Relaxed surfaces of GeSi3 (P-3m1)

Miller indices refer to the conventional cell with roughly a = 3.9 Å, c = 38.4 Å. A slab's termination, or an adsorbate's site, needn't be the most stable one. Unless it was free, the lattice is the bulk crystal's, which may come from another functional.

A (0001) slab (12 Ge and 36 Si atoms), relaxed in r2SCAN+rVV10:
48
Lattice="3.8623 0 0 0 6.6897 0 0 0 51.3759" pbc="T T F"
Ge 2.214 5.207 6.777
Ge 0.307 3.812 7.411
Ge 3.857 2.252 9.281
Ge 1.795 5.488 9.312
Ge 1.911 1.093 10.104
Ge 3.711 4.432 10.356
Si 1.938 1.066 12.561
Si 3.86 4.409 12.721
Si 0.005 2.155 13.397
Si 1.931 5.549 13.435
Si 3.859 2.167 15.775
Si 1.922 5.535 15.802
Si 1.927 1.069 16.585
Si 3.853 4.403 16.567
Si 3.856 4.405 18.941
Si 1.926 1.066 18.953
Si 3.857 2.179 19.738
Si 1.925 5.521 19.729
Si 3.857 2.178 22.107
Si 1.925 5.522 22.101
Si 1.926 1.062 22.892
Si 3.857 4.408 22.891
Si 1.925 1.062 25.262
Si 3.857 4.408 25.261
Si 3.857 2.178 26.048
Si 1.925 5.522 26.049
Si 3.857 2.179 28.419
Si 1.925 5.521 28.419
Si 1.926 1.062 29.203
Si 3.856 4.408 29.21
Si 1.926 1.061 31.571
Si 3.856 4.409 31.582
Si 3.857 2.174 32.356
Si 1.924 5.526 32.372
Si 3.859 2.17 34.723
Si 1.924 5.528 34.745
Si 1.929 1.077 35.539
Si 3.854 4.392 35.507
Si 1.93 1.093 37.921
Si 3.847 4.385 37.871
Si 1.913 5.527 38.581
Si 0.001 2.184 38.769
Ge 1.9 5.47 40.938
Ge 0.02 2.139 41.238
Ge 3.828 4.445 41.958
Ge 1.962 0.923 42.079
Ge 3.648 5.929 43.946
Ge 1.727 0.614 44.625

A (10-10) slab (24 Ge and 72 Si atoms), relaxed in r2SCAN+rVV10:
96
Lattice="3.8623 0 0 0 38.348 0 0 0 25.0495" pbc="T T F"
Ge 1.931 0.308 6.449
Si 1.931 32.07 6.827
Si 1.931 6.891 6.906
Si 1.931 13.193 6.949
Si 1.931 25.839 6.948
Si 1.931 19.518 6.954
Ge 1.931 2.547 7.26
Ge 1.931 34.3 7.311
Si 1.931 9.045 7.465
Si 1.931 15.355 7.471
Si 1.931 21.68 7.466
Si 1.931 28.001 7.456
Ge 0 38.028 7.846
Ge 0 3.801 7.919
Ge 0 35.57 7.906
Si 0 6.199 8.037
Si 0 31.459 8.027
Si 0 10.148 8.1
Si 0 12.501 8.077
Si 0 16.461 8.099
Si 0 18.816 8.074
Si 0 22.785 8.095
Si 0 25.139 8.069
Si 0 29.106 8.085
Ge 0 0.406 10.179
Ge 0 2.847 10.229
Ge 0 34.616 10.221
Si 0 6.904 10.296
Si 0 9.271 10.33
Si 0 13.237 10.316
Si 0 15.601 10.336
Si 0 19.566 10.31
Si 0 21.929 10.331
Si 0 25.895 10.305
Si 0 28.26 10.324
Si 0 32.211 10.262
Ge 1.931 3.744 11.392
Si 1.931 6.147 11.417
Si 1.931 10.082 11.426
Si 1.931 12.453 11.418
Si 1.931 16.418 11.423
Si 1.931 18.785 11.414
Si 1.931 22.747 11.418
Si 1.931 25.116 11.41
Si 1.931 29.082 11.411
Si 1.931 31.456 11.392
Ge 1.931 35.496 11.393
Ge 1.931 37.933 11.381
Si 1.931 9.266 13.638
Si 1.931 13.232 13.639
Si 1.931 15.601 13.631
Si 1.931 19.563 13.635
Si 1.931 21.93 13.627
Si 1.931 25.895 13.631
Si 1.931 28.266 13.623
Si 1.931 32.201 13.632
Ge 1.931 0.415 13.668
Ge 1.931 2.852 13.657
Si 1.931 6.892 13.657
Ge 1.931 34.604 13.658
Si 0 10.088 14.725
Si 0 12.453 14.744
Si 0 16.419 14.718
Si 0 18.782 14.739
Si 0 22.747 14.713
Si 0 25.111 14.734
Si 0 29.077 14.719
Ge 0 3.732 14.828
Si 0 6.137 14.787
Si 0 31.444 14.753
Ge 0 35.501 14.821
Ge 0 37.942 14.871
Si 0 28.2 16.95
Si 0 6.889 17.023
Si 0 9.242 16.965
Si 0 13.209 16.981
Si 0 15.563 16.955
Si 0 19.532 16.975
Si 0 21.887 16.951
Si 0 25.847 16.972
Si 0 32.149 17.013
Ge 0 2.778 17.143
Ge 0 34.547 17.131
Ge 0 0.32 17.204
Si 1.931 10.347 17.594
Si 1.931 16.668 17.583
Si 1.931 22.993 17.578
Si 1.931 29.303 17.585
Ge 1.931 4.048 17.738
Ge 1.931 35.801 17.79
Si 1.931 12.509 18.101
Si 1.931 18.83 18.095
Si 1.931 25.155 18.101
Si 1.931 31.457 18.143
Si 1.931 6.278 18.222
Ge 1.931 38.04 18.601

A (10-11) slab (24 Ge and 72 Si atoms), relaxed in r2SCAN+rVV10 with the first 41 atoms held:
96
Lattice="3.8623 0 0 1.9311 38.4935 0 0 0 28.0513" pbc="T T F"
Ge 3.862 37.575 11.317
Si 3.862 12.818 11.396
Si 3.862 15.179 11.602
Ge 1.931 3.261 11.682
Si 1.931 5.657 11.891
Si 3.862 19.105 11.945
Si 1.931 9.577 12.233
Si 3.862 21.466 12.15
Si 1.931 11.938 12.439
Si 3.862 25.393 12.493
Si 3.862 27.754 12.699
Si 1.931 15.865 12.781
Si 1.931 18.226 12.987
Si 3.862 31.674 13.041
Ge 3.862 34.069 13.25
Si 1.931 22.152 13.33
Si 1.931 24.513 13.535
Ge 3.862 38.25 13.614
Ge 1.931 2.191 13.827
Si 1.931 28.44 13.878
Si 1.931 30.803 14.084
Si 1.931 6.238 14.18
Si 1.931 8.6 14.386
Ge 1.931 34.849 14.437
Ge 1.931 37.284 14.649
Si 1.931 12.527 14.728
Si 1.931 14.888 14.934
Ge 3.862 2.971 15.014
Si 3.862 5.366 15.223
Si 1.931 18.815 15.277
Si 1.931 21.176 15.483
Si 3.862 9.286 15.565
Si 3.862 11.647 15.771
Si 1.931 25.103 15.825
Si 1.931 27.464 16.031
Si 3.862 15.574 16.113
Si 3.862 17.935 16.319
Si 1.931 31.384 16.373
Ge 1.931 33.779 16.582
Si 3.862 21.862 16.662
Si 3.862 24.223 16.868
Ge 1.931 2.686 6.748
Ge 1.931 0.404 7.586
Si 1.931 9.168 7.731
Ge 1.931 37.39 7.919
Si 1.931 6.966 8.045
Ge 3.862 3.381 8.165
Si 1.931 15.498 8.261
Si 3.862 5.779 8.531
Si 1.931 13.301 8.586
Si 1.931 21.807 8.812
Si 3.862 9.794 8.894
Si 3.862 12.14 9.101
Si 1.931 19.61 9.131
Si 3.862 16.108 9.434
Si 1.931 28.122 9.381
Si 3.862 18.45 9.646
Ge 1.931 34.592 9.644
Si 1.931 25.921 9.685
Si 3.862 22.413 9.986
Ge 3.862 0.037 10.167
Si 3.862 24.757 10.192
Si 1.931 32.328 10.231
Ge 3.862 2.479 10.426
Si 3.862 28.751 10.543
Si 3.862 31.121 10.714
Si 3.862 6.503 10.833
Ge 3.862 35.142 11.036
Si 3.862 8.867 11.064
Ge 1.931 37.841 17.074
Ge 3.862 1.794 17.234
Si 3.862 28.19 17.191
Si 3.862 30.549 17.443
Si 3.862 5.877 17.528
Si 3.862 8.225 17.707
Ge 3.862 34.677 17.78
Ge 1.931 2.988 17.964
Si 3.862 12.185 18.067
Si 3.862 14.528 18.263
Si 1.931 9.281 18.414
Ge 3.862 37.059 18.396
Si 3.862 18.485 18.615
Si 1.931 5.161 18.667
Si 3.862 20.828 18.815
Si 1.931 15.582 18.97
Si 1.931 11.388 19.122
Si 3.862 24.799 19.156
Si 3.862 27.146 19.341
Si 1.931 21.884 19.518
Si 1.931 17.689 19.67
Si 3.862 31.156 19.744
Ge 3.862 33.549 20.021
Si 1.931 28.187 20.068
Si 1.931 23.996 20.205
Ge 1.931 35.101 20.169
Si 1.931 30.298 20.747

A (10-11) slab (24 Ge and 72 Si atoms), relaxed in r2SCAN+rVV10 with the first 41 atoms held:
96
Lattice="3.8623 0 0 1.9311 38.4935 0 0 0 28.0513" pbc="T T F"
Ge 3.862 37.575 11.317
Si 3.862 12.818 11.396
Si 3.862 15.179 11.602
Ge 1.931 3.261 11.682
Si 1.931 5.657 11.891
Si 3.862 19.105 11.945
Si 1.931 9.577 12.233
Si 3.862 21.466 12.15
Si 1.931 11.938 12.439
Si 3.862 25.393 12.493
Si 3.862 27.754 12.699
Si 1.931 15.865 12.781
Si 1.931 18.226 12.987
Si 3.862 31.674 13.041
Ge 3.862 34.069 13.25
Si 1.931 22.152 13.33
Si 1.931 24.513 13.535
Ge 3.862 38.25 13.614
Ge 1.931 2.191 13.827
Si 1.931 28.44 13.878
Si 1.931 30.803 14.084
Si 1.931 6.238 14.18
Si 1.931 8.6 14.386
Ge 1.931 34.849 14.437
Ge 1.931 37.284 14.649
Si 1.931 12.527 14.728
Si 1.931 14.888 14.934
Ge 3.862 2.971 15.014
Si 3.862 5.366 15.223
Si 1.931 18.815 15.277
Si 1.931 21.176 15.483
Si 3.862 9.286 15.565
Si 3.862 11.647 15.771
Si 1.931 25.103 15.825
Si 1.931 27.464 16.031
Si 3.862 15.574 16.113
Si 3.862 17.935 16.319
Si 1.931 31.384 16.373
Ge 1.931 33.779 16.582
Si 3.862 21.862 16.662
Si 3.862 24.223 16.868
Ge 1.931 2.652 6.79
Ge 1.931 0.356 7.596
Si 1.931 9.164 7.731
Ge 1.931 37.361 7.933
Si 1.931 6.961 8.042
Ge 3.862 3.375 8.164
Si 1.931 15.499 8.259
Si 3.862 5.775 8.529
Si 1.931 13.301 8.583
Si 1.931 21.808 8.809
Si 3.862 9.793 8.894
Si 3.862 12.14 9.1
Si 1.931 19.61 9.128
Si 3.862 16.108 9.433
Si 1.931 28.125 9.379
Si 3.862 18.451 9.645
Ge 1.931 34.606 9.641
Si 1.931 25.924 9.683
Si 3.862 22.413 9.985
Ge 3.862 0.035 10.174
Si 3.862 24.759 10.192
Si 1.931 32.331 10.215
Ge 3.862 2.479 10.432
Si 3.862 28.754 10.542
Si 3.862 31.129 10.71
Si 3.862 6.501 10.832
Ge 3.862 35.141 11.036
Si 3.862 8.865 11.063
Ge 1.931 37.866 17.072
Ge 3.862 1.813 17.242
Si 3.862 28.19 17.192
Si 3.862 30.549 17.439
Si 3.862 5.881 17.528
Si 3.862 8.229 17.708
Ge 3.862 34.65 17.757
Ge 1.931 3.001 17.976
Si 3.862 12.186 18.068
Si 3.862 14.53 18.264
Ge 3.862 37.031 18.326
Si 1.931 9.285 18.417
Si 3.862 18.485 18.615
Si 1.931 5.174 18.675
Si 3.862 20.829 18.816
Si 1.931 15.583 18.973
Si 1.931 11.392 19.127
Si 3.862 24.799 19.157
Si 3.862 27.147 19.344
Si 1.931 21.885 19.521
Si 1.931 17.691 19.673
Si 3.862 31.16 19.741
Ge 3.862 33.558 20.003
Si 1.931 28.19 20.068
Si 1.931 23.997 20.209
Ge 1.931 35.088 20.259
Si 1.931 30.303 20.743

A (01-11) slab (24 Ge and 72 Si atoms), relaxed in r2SCAN+rVV10 with the first 41 atoms held:
96
Lattice="3.8623 0 0 -1.9311 38.4935 0 0 0 28.0507" pbc="T T F"
Si 1.931 28.82 11.198
Si 1.931 26.459 11.404
Ge 1.931 0.05 11.469
Si 1.931 22.532 11.746
Ge 0 36.108 11.681
Si 1.931 20.171 11.952
Si 0 32.062 12.034
Si 0 29.7 12.24
Si 1.931 16.244 12.295
Si 1.931 13.883 12.5
Si 0 25.773 12.583
Si 1.931 9.956 12.843
Si 0 23.412 12.789
Si 1.931 7.594 13.049
Si 0 19.485 13.131
Si 0 17.124 13.337
Ge 1.931 3.548 13.402
Ge 1.931 1.113 13.614
Si 0 13.197 13.68
Si 0 10.836 13.885
Ge 0 35.426 13.979
Si 0 6.916 14.227
Si 0 33.031 14.188
Ge 0 4.521 14.436
Si 0 29.111 14.53
Si 0 26.75 14.736
Ge 0 0.341 14.801
Ge 1.931 36.399 15.013
Si 0 22.823 15.078
Si 0 20.462 15.284
Si 1.931 32.353 15.366
Si 0 16.535 15.627
Si 1.931 29.991 15.572
Si 0 14.174 15.833
Si 1.931 26.063 15.915
Si 1.931 23.702 16.121
Si 0 10.247 16.175
Si 0 7.885 16.381
Si 1.931 19.776 16.463
Ge 0 3.838 16.734
Si 1.931 17.415 16.669
Si 0 32.368 7.436
Ge 1.931 1.412 7.718
Ge 0 34.63 7.702
Ge 1.931 38.39 7.99
Si 0 26.152 8.137
Ge 1.931 35.941 8.197
Si 0 28.351 8.348
Si 0 22.293 8.447
Si 1.931 31.828 8.666
Si 0 15.995 8.948
Si 1.931 29.485 8.905
Si 0 20.171 9.076
Si 1.931 25.478 9.254
Si 0 9.697 9.501
Si 1.931 23.128 9.459
Si 0 13.886 9.634
Ge 0 3.287 9.776
Si 1.931 19.137 9.803
Si 1.931 16.796 9.998
Si 0 7.581 10.169
Ge 0 0.89 10.286
Si 1.931 12.841 10.351
Si 1.931 10.5 10.546
Ge 1.931 35.144 10.579
Si 1.931 32.743 10.84
Si 1.931 6.537 10.894
Ge 1.931 4.145 10.99
Ge 0 1.403 17.031
Si 1.931 13.474 17.001
Si 1.931 11.117 17.212
Ge 1.931 35.74 17.43
Si 1.931 33.315 17.539
Si 1.931 7.199 17.557
Ge 1.931 4.811 17.86
Si 1.931 29.345 17.872
Ge 0 37.092 17.892
Si 1.931 26.997 18.084
Si 1.931 23.051 18.422
Si 0 30.514 18.383
Ge 1.931 0.941 18.492
Si 1.931 20.707 18.632
Si 0 32.713 18.718
Si 0 24.211 18.941
Si 1.931 16.743 18.966
Si 1.931 14.396 19.173
Si 0 26.409 19.272
Si 1.931 10.402 19.509
Si 0 17.903 19.485
Si 1.931 8.044 19.756
Si 0 20.101 19.808
Si 0 11.571 20.02
Ge 1.931 3.665 20.101
Si 0 13.773 20.338
Ge 0 5.138 20.438
Si 0 7.41 20.962
